Relaxed structures from a DFT study of these cases:
- pseudomorphic Pd on bare WC(0001), ending in W
- Pd (Fm-3m)

They can include metastable forms and reference structures, such as a clean host or a free molecule. Learned potentials proposed many of the starting structures, and made any amorphous part.

Whole layers (C3PdW4), relaxed in r2SCAN+rVV10 with the first 3 atoms held:
8
Lattice="2.5176 1.4536 0 -2.5176 1.4536 0 0 0 30.5" pbc="T T F"
W 0 0 2
C -0.839 1.454 3.416
W 0 0 4.833
C -0.839 1.453 6.253
W 2.517 1.453 7.669
C -0.84 1.453 9.091
W 0 2.906 10.478
Pd 0.838 1.451 12.627

Whole layers (C3PdW4, net moment 0.2 μB), relaxed in r2SCAN+rVV10 with the first 3 atoms held:
8
Lattice="2.5176 1.4536 0 -2.5176 1.4536 0 0 0 30.5" pbc="T T F"
W 0 0 2
C -0.839 1.454 3.416
W 0 0 4.833
C -0.839 1.454 6.25
W 0 0 7.668
C -0.839 1.454 9.093
W 0 0 10.476
Pd -0.838 1.454 12.555

Whole layers (C3PdW4), relaxed in PBEsol with the first 3 atoms held:
8
Lattice="2.5176 1.4536 0 -2.5176 1.4536 0 0 0 30.5" pbc="T T F"
W 0 0 2
C -0.839 1.454 3.416
W 0 0 4.833
C -0.839 1.454 6.244
W 0 0 7.659
C -0.839 1.454 9.077
W 0 0 10.459
Pd -0.839 1.454 12.525

Whole layers (C3PdW4), relaxed in rev-vdW-DF2 with the first 3 atoms held:
8
Lattice="2.5176 1.4536 0 -2.5176 1.4536 0 0 0 30.5" pbc="T T F"
W 0 0 2
C -0.839 1.454 3.416
W 0 0 4.833
C -0.839 1.454 6.256
W 0 0.001 7.681
C -0.839 1.454 9.11
W 0 0.001 10.503
Pd -0.839 1.455 12.601

Whole layers (C3PdW4), relaxed in RPBE with the first 3 atoms held:
8
Lattice="2.5176 1.4536 0 -2.5176 1.4536 0 0 0 30.5" pbc="T T F"
W 0 0 2
C -0.839 1.454 3.416
W 0 0 4.833
C -0.839 1.453 6.269
W 0 2.907 7.703
C -0.839 1.453 9.145
W 0 2.907 10.545
Pd -0.839 1.454 12.687

Whole layers (C3Pd2W4), relaxed in r2SCAN+rVV10 with the first 3 atoms held:
9
Lattice="2.5176 1.4536 0 -2.5176 1.4536 0 0 0 30.5" pbc="T T F"
W 0 0 2
C -0.839 1.454 3.416
W 0 0 4.833
C -0.839 1.453 6.248
W 0 2.907 7.67
C -0.84 1.453 9.09
W 0 2.906 10.48
Pd -0.84 1.453 12.567
Pd 0.839 1.453 14.795

Whole layers (C3Pd2W4), relaxed in r2SCAN+rVV10 with the first 3 atoms held:
9
Lattice="2.5176 1.4536 0 -2.5176 1.4536 0 0 0 30.5" pbc="T T F"
W 0 0 2
C -0.839 1.454 3.416
W 0 0 4.833
C -0.839 1.454 6.248
W 0 0 7.67
C -0.839 1.454 9.089
W 0 0 10.479
Pd -0.84 1.454 12.563
Pd 2.516 1.454 14.783

Whole layers (C3Pd2W4), relaxed in r2SCAN+rVV10 with the first 3 atoms held:
9
Lattice="2.5176 1.4536 0 -2.5176 1.4536 0 0 0 30.5" pbc="T T F"
W 0 0 2
C -0.839 1.454 3.416
W 0 0 4.833
C -0.839 1.454 6.251
W 0.001 0 7.67
C -0.838 1.454 9.087
W -2.516 1.454 10.481
Pd 0.841 1.454 12.636
Pd -2.516 1.454 14.851

Whole layers (C3Pd2W4), relaxed in r2SCAN+rVV10 with the first 3 atoms held:
9
Lattice="2.5176 1.4536 0 -2.5176 1.4536 0 0 0 30.5" pbc="T T F"
W 0 0 2
C -0.839 1.454 3.416
W 0 0 4.833
C -0.839 1.454 6.25
W 0 0 7.67
C -0.839 1.454 9.086
W -2.517 1.453 10.482
Pd 0.841 1.453 12.644
Pd -0.835 1.453 14.861

Whole layers (C3Pd2W4), relaxed in PBEsol with the first 3 atoms held:
9
Lattice="2.5176 1.4536 0 -2.5176 1.4536 0 0 0 30.5" pbc="T T F"
W 0 0 2
C -0.839 1.454 3.416
W 0 0 4.833
C -0.839 1.453 6.243
W 0 2.906 7.661
C -0.839 1.453 9.075
W 0 2.906 10.463
Pd -0.84 1.453 12.537
Pd 0 2.906 14.735

Whole layers (C3Pd2W4), relaxed in rev-vdW-DF2 with the first 3 atoms held:
9
Lattice="2.5176 1.4536 0 -2.5176 1.4536 0 0 0 30.5" pbc="T T F"
W 0 0 2
C -0.839 1.454 3.416
W 0 0 4.833
C -0.839 1.453 6.254
W 0 2.907 7.683
C -0.839 1.453 9.107
W 0 2.907 10.505
Pd -0.839 1.453 12.604
Pd 0 2.907 14.847

Whole layers (C3Pd2W4), relaxed in RPBE with the first 3 atoms held:
9
Lattice="2.5176 1.4536 0 -2.5176 1.4536 0 0 0 30.5" pbc="T T F"
W 0 0 2
C -0.839 1.454 3.416
W 0 0 4.833
C -0.839 1.453 6.267
W 2.518 1.453 7.704
C -0.839 1.453 9.142
W 0 2.906 10.547
Pd -0.84 1.452 12.687
Pd 0 2.905 14.998

Whole layers (C3Pd3W4, net moment 0.4 μB), relaxed in r2SCAN+rVV10 with the first 3 atoms held:
10
Lattice="2.5176 1.4536 0 -2.5176 1.4536 0 0 0 30.5" pbc="T T F"
W 0 0 2
C -0.839 1.454 3.416
W 0 0 4.833
C -0.839 1.454 6.248
W 0 0 7.67
C -0.839 1.454 9.089
W 0 0.001 10.478
Pd -0.839 1.454 12.568
Pd -0.001 0 14.778
Pd -0.84 1.453 16.94

Whole layers (C3Pd3W4, net moment 0.5 μB), relaxed in r2SCAN+rVV10 with the first 3 atoms held:
10
Lattice="2.5176 1.4536 0 -2.5176 1.4536 0 0 0 30.5" pbc="T T F"
W 0 0 2
C -0.839 1.454 3.416
W 0 0 4.833
C -0.839 1.454 6.249
W 0 0 7.67
C -0.839 1.454 9.09
W 0 0 10.477
Pd -0.839 1.454 12.57
Pd -2.516 1.454 14.782
Pd 0.841 1.454 16.94

Whole layers (C3Pd3W4, net moment 0.5 μB), relaxed in r2SCAN+rVV10 with the first 3 atoms held:
10
Lattice="2.5176 1.4536 0 -2.5176 1.4536 0 0 0 30.5" pbc="T T F"
W 0 0 2
C -0.839 1.454 3.416
W 0 0 4.833
C -0.839 1.454 6.252
W 0 0 7.67
C -0.84 1.454 9.089
W -0.001 0 10.479
Pd 0.838 1.454 12.653
Pd -0.84 1.454 14.867
Pd 0.838 1.454 17.027

Whole layers (C3Pd3W4, net moment 0.6 μB), relaxed in r2SCAN+rVV10 with the first 3 atoms held:
10
Lattice="2.5176 1.4536 0 -2.5176 1.4536 0 0 0 30.5" pbc="T T F"
W 0 0 2
C -0.839 1.454 3.416
W 0 0 4.833
C -0.839 1.454 6.252
W 0 0 7.67
C -0.839 1.454 9.089
W 0 0 10.479
Pd 0.839 1.454 12.654
Pd -0.839 1.454 14.869
Pd 0 0 17.022

Whole layers (C3Pd3W4, net moment 0.5 μB), relaxed in r2SCAN+rVV10 with the first 3 atoms held:
10
Lattice="2.5176 1.4536 0 -2.5176 1.4536 0 0 0 30.5" pbc="T T F"
W 0 0 2
C -0.839 1.454 3.416
W 0 0 4.833
C -0.839 1.454 6.252
W 0 0 7.67
C -0.839 1.454 9.088
W 0 0 10.479
Pd 0.839 1.454 12.642
Pd 0 0 14.845
Pd 0.838 1.454 16.996

Whole layers (C3Pd3W4, net moment 0.5 μB), relaxed in r2SCAN+rVV10 with the first 3 atoms held:
10
Lattice="2.5176 1.4536 0 -2.5176 1.4536 0 0 0 30.5" pbc="T T F"
W 0 0 2
C -0.839 1.454 3.416
W 0 0 4.833
C -0.839 1.454 6.252
W -0.001 0 7.67
C -0.84 1.454 9.088
W 2.516 1.454 10.478
Pd 0.839 1.454 12.646
Pd -2.515 1.454 14.847
Pd -0.836 1.453 16.995

Whole layers (C3Pd3W4), relaxed in PBEsol with the first 3 atoms held:
10
Lattice="2.5176 1.4536 0 -2.5176 1.4536 0 0 0 30.5" pbc="T T F"
W 0 0 2
C -0.839 1.454 3.416
W 0 0 4.833
C -0.839 1.454 6.244
W 0 0.001 7.661
C -0.839 1.454 9.076
W 0 0.001 10.461
Pd -0.839 1.454 12.546
Pd 0 0.001 14.744
Pd 0.839 1.455 16.874

Whole layers (C3Pd3W4), relaxed in rev-vdW-DF2 with the first 3 atoms held:
10
Lattice="2.5176 1.4536 0 -2.5176 1.4536 0 0 0 30.5" pbc="T T F"
W 0 0 2
C -0.839 1.454 3.416
W 0 0 4.833
C -0.839 1.454 6.255
W 0 0 7.683
C -0.839 1.454 9.108
W 0 0 10.504
Pd -0.839 1.454 12.613
Pd 0 0 14.852
Pd 0.839 1.454 17.033

Whole layers (C3Pd3W4), relaxed in RPBE with the first 3 atoms held:
10
Lattice="2.5176 1.4536 0 -2.5176 1.4536 0 0 0 30.5" pbc="T T F"
W 0 0 2
C -0.839 1.454 3.416
W 0 0 4.833
C -0.839 1.453 6.268
W 0 2.907 7.704
C -0.839 1.453 9.143
W 2.518 1.453 10.546
Pd -0.839 1.453 12.694
Pd 2.517 1.453 15.003
Pd 0.839 1.453 17.255
